Relaxed surfaces of DyLaO2Cl2 (P4mm)

Miller indices refer to the conventional cell with roughly a = 4.0 Å, c = 6.7 Å. A slab's termination, or an adsorbate's site, needn't be the most stable one. Unless it was free, the lattice is the bulk crystal's, which may come from another functional.

A (001) slab (4 Cl, 2 Dy, 2 La and 4 O atoms), relaxed in r2SCAN+rVV10 with the first 4 atoms held:
12
Lattice="3.9839 0 0 0 3.9839 0 0 0 27.4324" pbc="T T F"
Dy 0 0 11.513
Cl 1.992 1.992 12.846
Cl 0 0 14.586
La 1.992 1.992 15.946
Cl 0 0 7.751
La 1.992 1.992 9.184
O 1.992 0 10.439
O 0 1.992 10.439
O 1.992 0 17.2
O 0 1.992 17.2
Dy 0 0 18.271
Cl 1.992 1.992 19.703

A (100) slab (16 Cl, 8 Dy, 8 La and 16 O atoms), relaxed in r2SCAN+rVV10 with the first 18 atoms held:
48
Lattice="3.9839 0 0 0 13.5323 0 0 0 31.5757" pbc="T T F"
Cl 1.992 2.375 13.796
La 1.992 5.474 13.796
O 0 6.742 13.796
Cl 1.992 9.141 13.796
La 1.992 12.24 13.796
O 0 13.508 13.796
Dy 0 1.042 15.788
Cl 0 4.115 15.788
O 1.992 6.742 15.788
Dy 0 7.808 15.788
Cl 0 10.881 15.788
O 1.992 13.508 15.788
Cl 1.992 2.375 17.78
La 1.992 5.474 17.78
O 0 6.742 17.78
Cl 1.992 9.141 17.78
La 1.992 12.24 17.78
O 0 13.508 17.78
Cl 0 3.888 7.653
O 1.992 0.25 7.869
Dy 0 1.206 8.156
La 1.992 5.518 9.735
O 0 6.568 9.848
Cl 1.992 9.259 9.774
La 1.992 12.274 9.836
O 0 13.481 9.889
Cl 1.992 2.409 9.979
Dy 0 7.775 11.695
Cl 0 4.104 11.833
O 1.992 6.716 11.757
Cl 0 10.951 11.813
O 1.992 13.521 11.805
Dy 0 1.079 11.906
Dy 0 7.845 19.669
Cl 0 10.87 19.743
Cl 0 4.185 19.762
O 1.992 6.755 19.771
O 1.992 13.482 19.819
Dy 0 1.008 19.881
Cl 1.992 9.176 21.597
La 1.992 5.508 21.739
O 0 6.715 21.687
O 0 13.334 21.728
Cl 1.992 2.492 21.802
La 1.992 12.284 21.84
Dy 0 7.972 23.42
O 1.992 7.016 23.706
Cl 0 10.655 23.923

A (103) slab (12 Cl, 6 Dy, 6 La and 12 O atoms), relaxed in r2SCAN+rVV10 with the first 14 atoms held:
36
Lattice="3.9839 0 0 0 13.7341 0 0 0 26.8833" pbc="T T F"
Cl 1.992 6.237 11.213
Cl 0 8.828 11.745
La 1.992 11.231 11.947
O 1.992 13.589 12.069
Dy 0 0.38 12.996
O 0 11.855 13.05
Cl 1.992 2.77 13.175
Cl 0 5.361 13.708
La 1.992 7.764 13.91
O 1.992 10.122 14.031
O 0 8.388 15.013
Dy 0 10.647 14.959
Cl 1.992 13.037 15.138
Cl 0 1.894 15.671
Cl 0 2.124 7.698
O 1.992 6.717 8.143
La 1.992 4.487 8.177
O 0 5.069 9.211
Dy 0 7.309 9.151
Cl 1.992 9.428 9.214
Cl 0 12.414 9.718
La 1.992 0.971 10.007
O 1.992 3.339 10.177
O 0 1.609 11.1
Dy 0 3.84 11.144
La 1.992 4.182 15.933
O 1.992 6.532 15.904
Dy 0 7.087 16.872
O 0 4.867 17.14
Cl 0 11.711 17.479
O 1.992 2.876 17.847
La 1.992 0.522 17.872
Cl 1.992 8.427 18.219
O 0 1.148 18.82
Dy 0 3.354 18.855
Cl 1.992 4.325 20.484

A (102) slab (10 Cl, 5 Dy, 5 La and 10 O atoms), relaxed in r2SCAN+rVV10 with the first 8 atoms held:
30
Lattice="3.9839 0 0 0 10.4531 0 0 0 27.2443" pbc="T T F"
O 0 5.882 11.688
O 1.992 4.364 12.977
La 1.992 2.025 13.301
Cl 1.992 7.435 13.517
Cl 0 10.08 13.554
Dy 0 5.054 13.79
O 0 2.846 14.267
O 1.992 1.327 15.556
O 1.992 10.451 7.889
Cl 0 5.927 8.234
La 1.992 8.24 8.305
Cl 1.992 2.874 8.427
Dy 0 0.728 8.774
O 0 9.009 9.235
O 1.992 7.438 10.47
La 1.992 5.056 10.686
Cl 1.992 0.062 10.987
Cl 0 2.692 11.038
Dy 0 8.079 11.327
La 1.992 9.411 15.93
Cl 1.992 4.408 16.015
Cl 0 7.003 16.063
Dy 0 2.047 16.328
O 0 10.305 16.971
O 1.992 8.468 18.022
La 1.992 6.149 18.468
Cl 0 3.58 18.604
Dy 0 9.126 18.932
O 0 6.95 19.289
Cl 1.992 10.383 20.351
